Relaxed surfaces of GdCsNi4Si4 (P4/mmm)

Miller indices refer to the conventional cell with roughly a = 4.0 Å, c = 11.5 Å. A slab's termination, or an adsorbate's site, needn't be the most stable one. Unless it was free, the lattice is the bulk crystal's, which may come from another functional.

A (001) slab (4 Cs, 4 Gd, 16 Ni and 16 Si atoms), relaxed in r2SCAN:
40
Lattice="5.6378 0 0 0 5.6378 0 0 0 40.0628" pbc="T T F"
Cs 2.819 0 8.486
Si 0 0 10.729
Si 2.819 2.819 10.729
Ni 1.405 1.414 11.75
Ni 4.233 1.414 11.75
Ni 1.405 4.224 11.75
Ni 4.233 4.224 11.75
Si 2.819 0 12.868
Si 0 2.819 12.891
Gd 0 0 14.106
Gd 2.819 2.819 14.106
Si 2.819 0 15.331
Si 0 2.819 15.341
Ni 1.412 1.407 16.466
Ni 4.226 1.407 16.466
Ni 1.412 4.231 16.466
Ni 4.226 4.231 16.466
Si 0 0 17.479
Si 2.819 2.819 17.479
Cs 2.819 0 20.038
Cs 0 2.819 20.025
Si 0 0 22.583
Si 2.819 2.819 22.583
Ni 1.407 1.412 23.597
Ni 4.231 1.412 23.597
Ni 1.407 4.226 23.597
Ni 4.231 4.226 23.597
Si 2.819 0 24.722
Si 0 2.819 24.732
Gd 0 0 25.957
Gd 2.819 2.819 25.957
Si 2.819 0 27.172
Si 0 2.819 27.195
Ni 1.414 1.405 28.313
Ni 4.224 1.405 28.313
Ni 1.414 4.233 28.313
Ni 4.224 4.233 28.313
Si 0 0 29.334
Si 2.819 2.819 29.334
Cs 0 2.819 31.576

A (100) slab (6 Cs, 6 Gd, 24 Ni and 24 Si atoms), relaxed in r2SCAN:
60
Lattice="3.9865 0 0 0 23.6828 0 0 0 28.3396" pbc="T T F"
Si 0 3.006 8.018
Si 0 20.676 8.018
Gd 0 0 8.312
Ni 1.993 2.303 8.512
Ni 1.993 21.379 8.512
Cs 1.993 5.875 9.794
Cs 1.993 17.807 9.794
Si 1.993 10.6 10.064
Si 1.993 13.082 10.064
Ni 0 2.338 10.233
Ni 0 21.345 10.233
Si 1.993 1.205 10.413
Ni 0 9.634 10.359
Ni 0 14.049 10.359
Si 1.993 22.478 10.413
Gd 0 11.841 12.022
Si 0 8.367 12.149
Ni 1.993 9.409 12.056
Ni 1.993 14.274 12.056
Si 0 15.316 12.149
Si 0 3.396 12.214
Si 0 20.287 12.214
Ni 1.993 2.397 12.322
Ni 1.993 21.286 12.322
Gd 0 0 12.352
Si 1.993 10.588 14.034
Si 1.993 13.095 14.034
Ni 0 9.455 14.099
Ni 0 14.228 14.099
Ni 0 2.387 14.24
Cs 1.993 5.921 14.169
Cs 1.993 17.762 14.169
Ni 0 21.296 14.24
Si 1.993 1.254 14.306
Si 1.993 22.429 14.306
Ni 1.993 9.444 16.017
Gd 0 11.841 15.987
Ni 1.993 14.239 16.017
Si 0 8.446 16.125
Si 0 15.237 16.125
Si 0 3.475 16.191
Si 0 20.208 16.191
Gd 0 0 16.317
Ni 1.993 2.433 16.284
Ni 1.993 21.25 16.284
Si 1.993 10.637 17.926
Si 1.993 13.046 17.926
Ni 0 2.208 17.981
Ni 0 21.475 17.981
Ni 0 9.503 18.106
Ni 0 14.18 18.106
Si 1.993 1.241 18.275
Si 1.993 22.442 18.275
Cs 1.993 5.965 18.545
Cs 1.993 17.718 18.545
Ni 1.993 9.539 19.828
Ni 1.993 14.144 19.828
Gd 0 11.841 20.027
Si 0 8.836 20.322
Si 0 14.847 20.322

A (101) slab (6 Cs, 6 Gd, 24 Ni and 24 Si atoms), relaxed in r2SCAN with the first 24 atoms held:
60
Lattice="3.9865 0 0 0 24.9889 0 0 0 27.6541" pbc="T T F"
Ni 0 1.6 11.908
Ni 0 14.094 11.908
Si 0 8.026 11.968
Si 0 20.521 11.968
Ni 1.993 8.987 12.291
Ni 1.993 21.481 12.291
Cs 1.993 4.975 13.044
Gd 0 11.223 13.044
Cs 1.993 17.47 13.044
Gd 0 23.717 13.044
Ni 1.993 0.964 13.797
Ni 1.993 13.458 13.797
Si 0 1.924 14.12
Si 0 14.419 14.12
Ni 0 8.351 14.18
Ni 0 20.845 14.18
Si 1.993 9.423 14.541
Si 1.993 21.917 14.541
Si 1.993 11.75 15.325
Si 1.993 24.245 15.325
Ni 0 0.328 15.686
Si 0 6.754 15.746
Ni 0 12.822 15.686
Si 0 19.249 15.746
Si 0 9.77 8.056
Si 0 22.264 8.056
Ni 1.993 10.269 8.719
Ni 1.993 22.763 8.719
Cs 1.993 6.444 9.027
Cs 1.993 18.939 9.027
Gd 0 0.065 9.296
Gd 0 12.559 9.296
Si 0 3.066 10.07
Si 0 15.561 10.07
Ni 1.993 2.202 10.256
Ni 1.993 14.696 10.256
Ni 0 9.655 10.372
Ni 0 22.149 10.372
Si 1.993 10.706 10.854
Si 1.993 23.2 10.854
Si 1.993 0.487 11.618
Si 1.993 12.982 11.618
Ni 1.993 7.702 16.122
Ni 1.993 20.197 16.122
Gd 0 9.943 16.886
Gd 0 22.438 16.886
Cs 1.993 3.752 17.162
Cs 1.993 16.246 17.162
Ni 1.993 12.205 17.608
Ni 1.993 24.7 17.608
Ni 0 7.341 17.837
Ni 0 19.835 17.837
Si 0 0.698 17.861
Si 0 13.192 17.861
Si 1.993 8.153 18.404
Si 1.993 20.648 18.404
Si 1.993 10.472 19.154
Ni 0 11.475 19.199
Si 1.993 22.966 19.154
Ni 0 23.97 19.199

A (112) slab (10 Cs, 10 Gd, 40 Ni and 40 Si atoms), relaxed in r2SCAN:
100
Lattice="5.6378 0 0 0 26.23 0 0 0 28.7515" pbc="T T F"
Si 0 2.889 8.246
Si 0 16.004 8.246
Cs 2.819 5.541 8.686
Cs 2.819 18.656 8.686
Si 0 10.812 8.751
Si 0 23.927 8.751
Gd 2.819 11.971 9.241
Gd 2.819 25.086 9.241
Ni 1.282 1.504 9.292
Ni 4.356 1.504 9.292
Ni 1.282 14.619 9.292
Ni 4.356 14.619 9.292
Ni 1.306 9.267 9.719
Ni 4.332 9.267 9.719
Ni 1.306 22.383 9.719
Ni 4.332 22.383 9.719
Si 0 12.926 9.907
Si 0 26.041 9.907
Si 0 7.644 10.422
Si 0 20.759 10.422
Si 2.819 1.919 10.781
Si 2.819 15.034 10.781
Si 2.819 9.585 11.333
Si 2.819 22.7 11.333
Ni 1.443 0.308 11.645
Ni 4.195 0.308 11.645
Ni 1.443 13.423 11.645
Ni 4.195 13.423 11.645
Cs 0 4.176 11.818
Cs 0 17.291 11.818
Gd 0 10.694 11.875
Gd 0 23.809 11.875
Ni 1.439 7.922 12.113
Ni 4.199 7.922 12.113
Ni 1.439 21.037 12.113
Ni 4.199 21.037 12.113
Si 2.819 11.774 12.388
Si 2.819 24.889 12.388
Si 2.819 6.369 12.919
Si 2.819 19.484 12.919
Si 0 0.633 13.315
Si 0 13.748 13.315
Si 0 8.367 13.838
Si 0 21.482 13.838
Ni 1.412 12.225 14.133
Ni 4.226 12.225 14.133
Ni 1.412 25.34 14.133
Ni 4.226 25.34 14.133
Cs 2.819 2.922 14.376
Gd 2.819 9.48 14.376
Cs 2.819 16.037 14.376
Gd 2.819 22.595 14.376
Ni 1.412 6.735 14.618
Ni 4.226 6.735 14.618
Ni 1.412 19.85 14.618
Ni 4.226 19.85 14.618
Si 0 10.593 14.913
Si 0 23.708 14.913
Si 0 5.211 15.436
Si 0 18.326 15.436
Si 2.819 12.59 15.833
Si 2.819 25.705 15.833
Si 2.819 7.185 16.364
Si 2.819 20.3 16.364
Ni 1.439 11.037 16.638
Ni 4.199 11.037 16.638
Ni 1.439 24.152 16.638
Ni 4.199 24.152 16.638
Cs 0 1.668 16.933
Gd 0 8.265 16.877
Cs 0 14.783 16.933
Gd 0 21.38 16.877
Ni 1.443 5.536 17.107
Ni 4.195 5.536 17.107
Ni 1.443 18.651 17.107
Ni 4.195 18.651 17.107
Si 2.819 9.374 17.418
Si 2.819 22.489 17.418
Si 2.819 3.925 17.971
Si 2.819 17.04 17.971
Si 0 11.315 18.329
Si 0 24.43 18.329
Si 0 6.033 18.845
Si 0 19.148 18.845
Ni 1.306 9.692 19.033
Ni 4.332 9.692 19.033
Ni 1.306 22.807 19.033
Ni 4.332 22.807 19.033
Ni 1.282 4.34 19.459
Ni 4.356 4.34 19.459
Gd 2.819 6.988 19.511
Ni 1.282 17.455 19.459
Ni 4.356 17.455 19.459
Gd 2.819 20.103 19.511
Si 0 8.147 20
Si 0 21.263 20
Cs 2.819 0.304 20.066
Cs 2.819 13.419 20.066
Si 0 2.956 20.506
Si 0 16.071 20.506

A (201) slab (6 Cs, 6 Gd, 24 Ni and 24 Si atoms, net moment 0.3 μB), relaxed in r2SCAN with the first 25 atoms held:
60
Lattice="3.9865 0 0 0 24.016 0 0 0 29.125" pbc="T T F"
Ni 0 9.02 12.289
Ni 1.993 21.028 12.289
Si 1.993 10.135 12.477
Gd 0 23.354 12.681
Si 1.993 12.557 12.885
Ni 1.993 1.665 13.073
Ni 0 13.673 13.073
Si 0 2.664 13.241
Cs 1.993 17.185 13.664
Si 0 7.69 14.087
Ni 1.993 8.689 14.255
Ni 0 20.697 14.255
Si 1.993 21.812 14.443
Gd 0 11.015 14.647
Si 1.993 0.218 14.85
Ni 0 1.334 15.038
Ni 1.993 13.342 15.038
Si 0 14.341 15.206
Cs 1.993 4.846 15.629
Si 0 19.367 16.052
Ni 0 8.358 16.221
Ni 1.993 20.366 16.221
Si 1.993 9.473 16.408
Gd 0 22.693 16.612
Si 1.993 11.896 16.816
Si 0 21.065 7.971
Ni 1.993 21.684 8.554
Gd 0 24.002 8.737
Si 0 2.997 8.977
Ni 1.993 2.246 9.333
Cs 1.993 17.981 9.436
Si 0 8.8 9.938
Ni 0 21.373 10.269
Ni 1.993 9.36 10.473
Si 1.993 22.482 10.59
Gd 0 11.755 10.698
Si 1.993 0.836 10.995
Si 0 14.849 11.016
Ni 0 1.993 11.073
Cs 1.993 5.586 11.233
Ni 1.993 14.042 11.303
Si 0 20.036 12.086
Ni 1.993 1.084 16.993
Ni 0 12.999 16.989
Si 0 2.15 17.118
Si 0 6.88 17.899
Cs 1.993 16.557 17.893
Ni 0 20.303 18.006
Ni 1.993 7.928 18.139
Si 1.993 21.204 18.415
Gd 0 10.29 18.621
Ni 0 0.599 18.653
Si 1.993 23.627 18.788
Ni 1.993 12.626 19.026
Si 0 13.628 19.109
Cs 1.993 4.148 19.745
Ni 0 7.807 19.875
Si 1.993 8.692 20.336
Ni 0 12.114 20.683
Si 1.993 11.108 20.785

A (201) slab (10 Cs, 10 Gd, 40 Ni and 40 Si atoms, net moment 0.2 μB), relaxed in r2SCAN with the first 25 atoms held:
100
Lattice="3.9865 0 0 0 24.016 0 0 0 36.9875" pbc="T T F"
Ni 0 8.358 16.221
Ni 1.993 20.366 16.221
Si 1.993 9.473 16.408
Gd 0 22.693 16.612
Si 1.993 11.896 16.816
Ni 1.993 1.003 17.004
Ni 0 13.011 17.004
Si 0 2.002 17.172
Cs 1.993 16.523 17.595
Si 0 7.028 18.018
Ni 1.993 8.027 18.186
Ni 0 20.035 18.186
Si 1.993 21.151 18.374
Gd 0 10.354 18.578
Si 1.993 23.573 18.782
Ni 0 0.672 18.969
Ni 1.993 12.68 18.969
Si 0 13.679 19.138
Cs 1.993 4.184 19.561
Si 0 18.705 19.984
Ni 0 7.696 20.152
Ni 1.993 19.704 20.152
Si 1.993 8.812 20.34
Gd 0 22.031 20.543
Si 1.993 11.234 20.747
Si 0 21.041 7.991
Ni 1.993 21.66 8.59
Gd 0 23.969 8.76
Si 0 2.964 8.96
Ni 1.993 2.209 9.337
Cs 1.993 17.96 9.404
Si 0 8.91 9.937
Ni 0 21.354 10.286
Ni 1.993 9.482 10.535
Si 1.993 22.453 10.637
Gd 0 11.826 10.757
Si 1.993 0.811 11.024
Ni 0 1.968 11.049
Si 0 14.886 10.993
Cs 1.993 5.635 11.157
Ni 1.993 14.057 11.35
Si 0 19.995 12.076
Ni 0 9.122 12.244
Ni 1.993 20.966 12.328
Si 1.993 10.23 12.588
Gd 0 23.333 12.734
Si 1.993 12.601 13.007
Ni 0 13.753 13.037
Ni 1.993 1.692 13.096
Si 0 2.678 13.184
Cs 1.993 17.166 13.565
Si 0 7.738 14.036
Ni 1.993 8.698 14.238
Ni 0 20.68 14.232
Si 1.993 21.803 14.458
Gd 0 11.043 14.693
Si 1.993 0.225 14.863
Ni 0 1.356 15.019
Ni 1.993 13.398 15.108
Si 0 14.371 15.203
Cs 1.993 4.876 15.54
Si 0 19.367 16.048
Ni 1.993 0.33 20.932
Ni 0 12.352 20.945
Si 0 1.334 21.096
Cs 1.993 15.841 21.539
Si 0 6.355 21.932
Ni 1.993 7.36 22.096
Ni 0 19.378 22.112
Si 1.993 20.479 22.314
Gd 0 9.68 22.515
Si 1.993 22.923 22.724
Ni 0 0.018 22.898
Ni 1.993 12.006 22.922
Si 0 13.028 23.085
Cs 1.993 3.505 23.395
Si 0 17.99 23.855
Ni 0 6.987 24.065
Ni 1.993 19.007 24.104
Si 1.993 8.094 24.262
Gd 0 21.378 24.527
Si 1.993 10.536 24.698
Ni 0 11.648 24.848
Ni 1.993 23.768 24.879
Si 0 0.81 24.987
Si 0 5.509 25.738
Cs 1.993 15.204 25.766
Ni 0 18.946 25.826
Ni 1.993 6.549 25.988
Si 1.993 19.844 26.279
Gd 0 8.915 26.482
Ni 0 23.281 26.539
Si 1.993 22.287 26.678
Ni 1.993 11.254 26.898
Si 0 12.254 26.981
Cs 1.993 2.816 27.593
Ni 0 6.429 27.72
Si 1.993 7.309 28.189
Ni 0 10.73 28.55
Si 1.993 9.725 28.649

A (201) slab (6 Cs, 6 Gd, 24 Ni and 24 Si atoms, net moment 0.3 μB), relaxed in r2SCAN with the first 22 atoms held:
60
Lattice="3.9865 0 0 0 24.016 0 0 0 27.7506" pbc="T T F"
Si 0 2.664 11.698
Cs 1.993 17.185 12.121
Si 0 7.69 12.544
Ni 1.993 8.689 12.712
Ni 0 20.697 12.712
Si 1.993 21.812 12.9
Gd 0 11.015 13.104
Si 1.993 0.218 13.308
Ni 0 1.334 13.496
Ni 1.993 13.342 13.496
Si 0 14.341 13.664
Cs 1.993 4.846 14.087
Si 0 19.367 14.51
Ni 0 8.358 14.678
Ni 1.993 20.366 14.678
Si 1.993 9.473 14.866
Gd 0 22.693 15.07
Si 1.993 11.896 15.273
Ni 1.993 1.003 15.461
Ni 0 13.011 15.461
Si 0 2.002 15.629
Cs 1.993 16.523 16.052
Cs 1.993 17.917 8.101
Si 0 8.817 8.409
Si 1.993 22.391 8.929
Ni 1.993 9.406 8.987
Ni 0 21.403 9.077
Gd 0 11.766 9.195
Si 1.993 0.814 9.3
Si 0 14.864 9.445
Ni 0 1.72 9.733
Cs 1.993 5.637 9.813
Ni 1.993 14.024 9.781
Si 0 19.872 10.637
Ni 0 9.055 10.715
Ni 1.993 20.942 10.752
Si 1.993 10.174 11.026
Gd 0 23.326 11.085
Si 1.993 12.555 11.412
Ni 1.993 1.66 11.471
Ni 0 13.717 11.489
Si 0 6.904 16.366
Ni 1.993 7.94 16.611
Ni 0 20.04 16.67
Si 1.993 21.196 16.755
Gd 0 10.305 17.082
Si 1.993 23.564 17.157
Ni 0 0.668 17.461
Ni 1.993 12.654 17.469
Si 0 13.658 17.567
Ni 0 7.835 18.341
Cs 1.993 4.106 18.408
Ni 1.993 19.753 18.391
Si 0 19.006 18.737
Si 1.993 8.725 18.799
Gd 0 22.034 19.005
Ni 0 12.147 19.138
Ni 1.993 0.346 19.187
Si 1.993 11.14 19.233
Si 0 0.955 19.765

A (102) slab (8 Cs, 8 Gd, 32 Ni and 32 Si atoms), relaxed in r2SCAN:
80
Lattice="3.9865 0 0 0 28.5509 0 0 0 29.6072" pbc="T T F"
Gd 0 10.008 8.563
Ni 0 21.151 8.756
Ni 0 6.912 8.966
Si 1.993 22.096 9.044
Si 1.993 7.873 9.169
Cs 1.993 15.98 9.587
Si 0 19.118 9.556
Cs 1.993 1.74 9.699
Si 0 4.859 9.741
Ni 1.993 11.789 9.898
Si 0 12.684 9.899
Si 0 26.921 10.028
Ni 1.993 19.998 10.05
Ni 1.993 5.756 10.209
Ni 1.993 26.221 10.253
Si 1.993 24.039 10.488
Si 1.993 9.75 10.793
Ni 0 24.957 11.19
Ni 0 10.785 11.277
Gd 0 21.925 11.401
Gd 0 7.627 11.63
Ni 0 18.833 11.757
Ni 0 4.538 11.933
Si 1.993 19.773 12.361
Si 1.993 5.472 12.534
Si 0 16.852 12.787
Ni 1.993 23.886 12.75
Si 0 2.556 12.946
Ni 1.993 9.545 13.043
Cs 1.993 13.644 13.075
Cs 1.993 27.951 13.22
Ni 1.993 17.706 13.364
Si 0 24.675 13.377
Si 0 10.406 13.505
Ni 1.993 3.406 13.554
Si 1.993 21.809 13.768
Si 1.993 7.48 13.976
Ni 0 22.704 14.44
Ni 0 8.438 14.599
Gd 0 19.671 14.715
Gd 0 5.351 14.902
Ni 0 16.584 15.018
Ni 0 2.318 15.176
Si 1.993 17.542 15.642
Si 1.993 3.212 15.849
Si 0 14.617 16.112
Ni 1.993 21.615 16.063
Si 0 0.346 16.239
Ni 1.993 7.316 16.254
Cs 1.993 25.621 16.396
Cs 1.993 11.379 16.543
Ni 1.993 15.476 16.576
Si 0 22.465 16.67
Si 0 8.169 16.83
Ni 1.993 1.135 16.866
Si 1.993 19.55 17.083
Si 1.993 5.249 17.256
Ni 0 20.484 17.684
Ni 0 6.189 17.86
Gd 0 17.396 17.988
Gd 0 3.097 18.216
Ni 0 14.239 18.339
Ni 0 0.067 18.426
Si 1.993 15.273 18.826
Si 1.993 0.983 19.129
Ni 1.993 19.266 19.408
Ni 1.993 27.351 19.358
Ni 1.993 5.024 19.567
Si 0 26.652 19.586
Si 0 12.339 19.718
Ni 1.993 13.234 19.719
Si 0 20.163 19.876
Cs 1.993 23.283 19.916
Cs 1.993 9.041 20.03
Si 0 5.904 20.061
Si 1.993 17.15 20.45
Si 1.993 2.926 20.573
Ni 0 18.111 20.652
Ni 0 3.87 20.861
Gd 0 15.015 21.054

A (102) slab (8 Cs, 8 Gd, 32 Ni and 32 Si atoms), relaxed in r2SCAN with the first 32 atoms held:
80
Lattice="3.9865 0 0 0 28.5509 0 0 0 29.2715" pbc="T T F"
Si 1.993 9.917 12.464
Si 1.993 24.192 12.464
Ni 1.993 14.006 12.814
Ni 1.993 28.281 12.814
Si 0 7.025 12.92
Si 0 21.301 12.92
Cs 1.993 3.798 13.15
Cs 1.993 18.073 13.15
Si 0 0.571 13.38
Si 0 14.846 13.38
Ni 1.993 7.865 13.486
Ni 1.993 22.141 13.486
Si 1.993 11.954 13.836
Si 1.993 26.23 13.836
Ni 0 12.893 14.468
Ni 0 27.168 14.468
Gd 0 9.822 14.804
Gd 0 24.098 14.804
Ni 0 6.752 15.139
Ni 0 21.028 15.139
Si 1.993 7.69 15.771
Si 1.993 21.966 15.771
Ni 1.993 11.779 16.121
Ni 1.993 26.055 16.121
Si 0 4.799 16.227
Si 0 19.074 16.227
Cs 1.993 1.571 16.457
Cs 1.993 15.847 16.457
Si 0 12.62 16.687
Si 0 26.895 16.687
Ni 1.993 5.639 16.793
Ni 1.993 19.914 16.793
Gd 0 0.163 8.415
Gd 0 14.438 8.415
Ni 0 11.319 8.843
Ni 0 25.594 8.843
Si 1.993 12.285 9
Si 1.993 26.56 9
Cs 1.993 6.154 9.689
Si 0 9.283 9.659
Cs 1.993 20.429 9.689
Si 0 23.558 9.659
Ni 1.993 1.956 9.796
Si 0 2.84 9.822
Ni 1.993 16.232 9.796
Si 0 17.115 9.822
Ni 1.993 10.185 10.111
Ni 1.993 24.46 10.111
Si 1.993 14.166 10.596
Si 1.993 28.442 10.596
Ni 0 0.915 11.159
Ni 0 15.191 11.159
Gd 0 12.054 11.493
Gd 0 26.33 11.493
Ni 0 8.981 11.855
Ni 0 23.256 11.855
Si 1.993 9.73 17.159
Si 1.993 24.006 17.159
Ni 0 10.668 17.761
Ni 0 24.943 17.761
Gd 0 7.587 18.145
Gd 0 21.863 18.145
Ni 0 4.552 18.41
Ni 0 18.827 18.41
Si 1.993 5.487 19.068
Si 1.993 19.762 19.068
Ni 1.993 3.315 19.39
Ni 1.993 17.59 19.39
Ni 1.993 9.531 19.473
Ni 1.993 23.806 19.473
Si 0 2.624 19.633
Si 0 16.9 19.633
Si 0 10.414 19.965
Cs 1.993 13.517 19.957
Si 0 24.689 19.965
Cs 1.993 27.792 19.957
Si 1.993 7.441 20.498
Si 1.993 21.716 20.498
Ni 0 8.387 20.778
Ni 0 22.662 20.778

A (113) slab (10 Cs, 10 Gd, 40 Ni and 40 Si atoms), relaxed in r2SCAN with the first 42 atoms held:
100
Lattice="5.6378 0 0 0 29.1022 0 0 0 29.2772" pbc="T T F"
Cs 0 3.18 12.345
Cs 2.819 17.731 12.345
Si 2.819 8.637 12.778
Si 0 23.188 12.778
Si 2.819 14.019 13.158
Si 0 28.57 13.158
Ni 1.409 6.897 13.268
Ni 4.228 6.897 13.268
Ni 1.409 21.448 13.268
Ni 4.228 21.448 13.268
Gd 0 9.636 13.492
Gd 2.819 24.187 13.492
Ni 1.409 12.375 13.716
Ni 4.228 12.375 13.716
Ni 1.409 26.926 13.716
Ni 4.228 26.926 13.716
Si 2.819 5.254 13.826
Si 0 19.805 13.826
Si 2.819 10.636 14.205
Si 0 25.187 14.205
Cs 2.819 1.542 14.639
Cs 0 16.093 14.639
Si 0 6.999 15.072
Si 2.819 21.55 15.072
Si 0 12.381 15.452
Si 2.819 26.932 15.452
Ni 1.409 5.259 15.561
Ni 4.228 5.259 15.561
Ni 1.409 19.81 15.561
Ni 4.228 19.81 15.561
Gd 2.819 7.998 15.786
Gd 0 22.549 15.786
Ni 1.409 10.737 16.01
Ni 4.228 10.737 16.01
Ni 1.409 25.288 16.01
Ni 4.228 25.288 16.01
Si 0 3.615 16.12
Si 2.819 18.167 16.12
Si 0 8.997 16.499
Si 2.819 23.549 16.499
Cs 2.819 14.454 16.933
Cs 0 29.006 16.933
Si 0 26.5 8.172
Si 0 2.607 8.592
Ni 1.309 24.82 8.869
Ni 4.328 24.82 8.869
Gd 2.819 27.553 8.854
Si 0 23.129 9.333
Ni 1.285 1.054 9.362
Ni 4.353 1.054 9.362
Cs 2.819 5.136 9.486
Si 0 28.383 9.673
Cs 0 19.549 9.839
Si 0 10.297 10.435
Si 2.819 24.838 10.518
Si 2.819 1.202 10.904
Si 0 15.585 10.862
Ni 1.459 23.057 11.011
Ni 4.179 23.057 11.011
Ni 1.313 8.613 11.12
Ni 4.325 8.613 11.12
Gd 2.819 11.357 11.13
Gd 0 25.833 11.232
Si 0 6.894 11.532
Si 2.819 21.351 11.532
Ni 1.448 28.563 11.466
Ni 4.19 28.563 11.466
Ni 1.263 13.991 11.627
Ni 4.374 13.991 11.627
Si 0 12.193 11.902
Si 2.819 26.809 11.925
Si 2.819 5.376 17.352
Si 0 19.993 17.375
Si 2.819 10.834 17.745
Ni 1.263 18.195 17.65
Ni 4.374 18.195 17.65
Si 0 25.292 17.745
Ni 1.448 3.623 17.811
Ni 4.19 3.623 17.811
Gd 0 6.352 18.045
Gd 2.819 20.829 18.147
Ni 1.313 23.573 18.157
Ni 4.325 23.573 18.157
Ni 1.459 9.128 18.266
Ni 4.179 9.128 18.266
Si 2.819 1.881 18.373
Si 0 16.601 18.415
Si 2.819 7.347 18.759
Si 0 21.888 18.842
Cs 0 12.636 19.438
Si 0 3.803 19.604
Cs 2.819 27.051 19.793
Ni 1.285 2.03 19.915
Ni 4.353 2.03 19.915
Si 0 9.056 19.944
Gd 2.819 4.633 20.424
Ni 1.309 7.365 20.408
Ni 4.328 7.365 20.408
Si 0 0.477 20.685
Si 0 5.685 21.104

A (100) slab (6 Cs, 6 Gd, 24 Ni and 24 Si atoms), relaxed in r2SCAN with the first 20 atoms held:
60
Lattice="3.9865 0 0 0 23.6828 0 0 0 26.3463" pbc="T T F"
Gd 0 0 12.177
Ni 1.993 2.359 12.177
Si 0 3.372 12.177
Si 0 8.469 12.177
Ni 1.993 9.482 12.177
Gd 0 11.841 12.177
Ni 1.993 14.201 12.177
Si 0 15.214 12.177
Si 0 20.31 12.177
Ni 1.993 21.324 12.177
Si 1.993 1.228 14.17
Ni 0 2.359 14.17
Cs 1.993 5.921 14.17
Ni 0 9.482 14.17
Si 1.993 10.613 14.17
Si 1.993 13.069 14.17
Ni 0 14.201 14.17
Cs 1.993 17.762 14.17
Ni 0 21.324 14.17
Si 1.993 22.455 14.17
Si 0 3.004 7.918
Si 0 8.838 7.918
Si 0 14.845 7.918
Si 0 20.679 7.918
Gd 0 0 8.18
Gd 0 11.841 8.18
Ni 1.993 2.319 8.393
Ni 1.993 9.522 8.393
Ni 1.993 14.161 8.393
Ni 1.993 21.363 8.393
Cs 1.993 5.921 9.717
Cs 1.993 17.762 9.717
Ni 0 2.356 10.15
Ni 0 9.486 10.15
Ni 0 14.197 10.15
Ni 0 21.327 10.15
Si 1.993 1.201 10.265
Si 1.993 10.64 10.265
Si 1.993 13.043 10.265
Si 1.993 22.481 10.265
Si 0 3.478 16.105
Si 0 8.363 16.105
Si 0 15.32 16.105
Si 0 20.204 16.105
Gd 0 0 16.205
Ni 1.993 2.412 16.166
Ni 1.993 9.43 16.166
Gd 0 11.841 16.205
Ni 1.993 14.253 16.166
Ni 1.993 21.271 16.166
Ni 0 2.203 17.884
Ni 0 9.638 17.884
Ni 0 14.045 17.884
Ni 0 21.48 17.884
Si 1.993 1.241 18.179
Si 1.993 10.6 18.179
Si 1.993 13.083 18.179
Si 1.993 22.442 18.179
Cs 1.993 5.921 18.309
Cs 1.993 17.762 18.309

A (113) slab (10 Cs, 10 Gd, 40 Ni and 40 Si atoms, net moment 1 μB), relaxed in r2SCAN:
100
Lattice="5.6378 0 0 0 29.1022 0 0 0 27.8498" pbc="T T F"
Cs 0 3.743 7.921
Si 2.819 8.547 8.565
Si 0 23.387 8.714
Si 2.819 13.713 8.839
Si 0 28.533 9.117
Gd 0 9.608 9.236
Ni 1.514 6.874 9.291
Ni 4.124 6.874 9.291
Ni 1.307 21.681 9.352
Ni 4.33 21.681 9.352
Gd 2.819 24.436 9.442
Si 2.819 5.155 9.736
Ni 1.535 12.203 9.69
Ni 4.103 12.203 9.69
Si 0 19.973 9.744
Cs 0 16.206 9.774
Si 2.819 10.444 10.049
Ni 1.255 26.996 10.016
Ni 4.383 26.996 10.016
Si 0 25.2 10.289
Cs 2.819 1.523 10.459
Si 0 6.932 10.936
Si 2.819 21.659 10.996
Si 0 12.385 11.229
Ni 1.465 19.85 11.408
Ni 4.173 19.85 11.408
Ni 1.383 5.174 11.454
Ni 4.255 5.174 11.454
Si 2.819 27.017 11.539
Gd 2.819 7.942 11.646
Gd 0 22.618 11.746
Ni 1.38 10.667 11.843
Ni 4.258 10.667 11.843
Si 2.819 18.128 11.848
Si 0 3.506 11.975
Ni 1.419 25.32 12.108
Ni 4.219 25.32 12.108
Si 0 8.93 12.323
Si 2.819 23.575 12.488
Cs 2.819 14.464 12.573
Cs 0 29.02 12.959
Si 2.819 5.347 13.226
Si 0 19.934 13.168
Si 2.819 10.729 13.551
Ni 1.401 18.163 13.566
Ni 4.237 18.163 13.566
Ni 1.399 3.612 13.724
Ni 4.238 3.612 13.724
Si 0 25.338 13.842
Gd 0 6.36 13.925
Gd 2.819 20.911 13.925
Si 0 16.484 14.008
Ni 1.399 9.108 14.125
Ni 4.238 9.108 14.125
Si 2.819 1.99 14.299
Ni 1.401 23.658 14.284
Ni 4.237 23.658 14.284
Si 2.819 7.372 14.624
Si 0 21.888 14.682
Cs 0 12.802 14.891
Cs 2.819 27.358 15.277
Si 2.819 18.247 15.362
Si 0 3.79 15.527
Ni 1.419 16.502 15.742
Ni 4.219 16.502 15.742
Si 0 9.214 15.875
Ni 1.38 2.052 16.007
Ni 4.258 2.052 16.007
Si 2.819 23.694 16.002
Gd 0 19.204 16.104
Gd 2.819 4.778 16.204
Si 2.819 14.805 16.311
Ni 1.383 7.546 16.396
Ni 4.255 7.546 16.396
Ni 1.465 21.972 16.442
Ni 4.173 21.972 16.442
Si 0 0.335 16.621
Si 0 5.787 16.914
Si 2.819 20.163 16.854
Cs 2.819 11.197 17.391
Si 0 16.622 17.56
Si 2.819 2.276 17.801
Ni 1.255 14.826 17.833
Ni 4.383 14.826 17.833
Si 2.819 7.564 18.114
Si 0 21.849 18.105
Cs 0 25.616 18.076
Ni 1.535 0.516 18.16
Ni 4.103 0.516 18.16
Gd 2.819 17.386 18.407
Ni 1.307 20.141 18.498
Ni 4.33 20.141 18.498
Gd 0 3.111 18.614
Ni 1.514 5.845 18.559
Ni 4.124 5.845 18.559
Si 0 13.289 18.733
Si 2.819 28.108 19.01
Si 0 18.434 19.135
Si 2.819 4.173 19.285
Cs 0 8.976 19.929
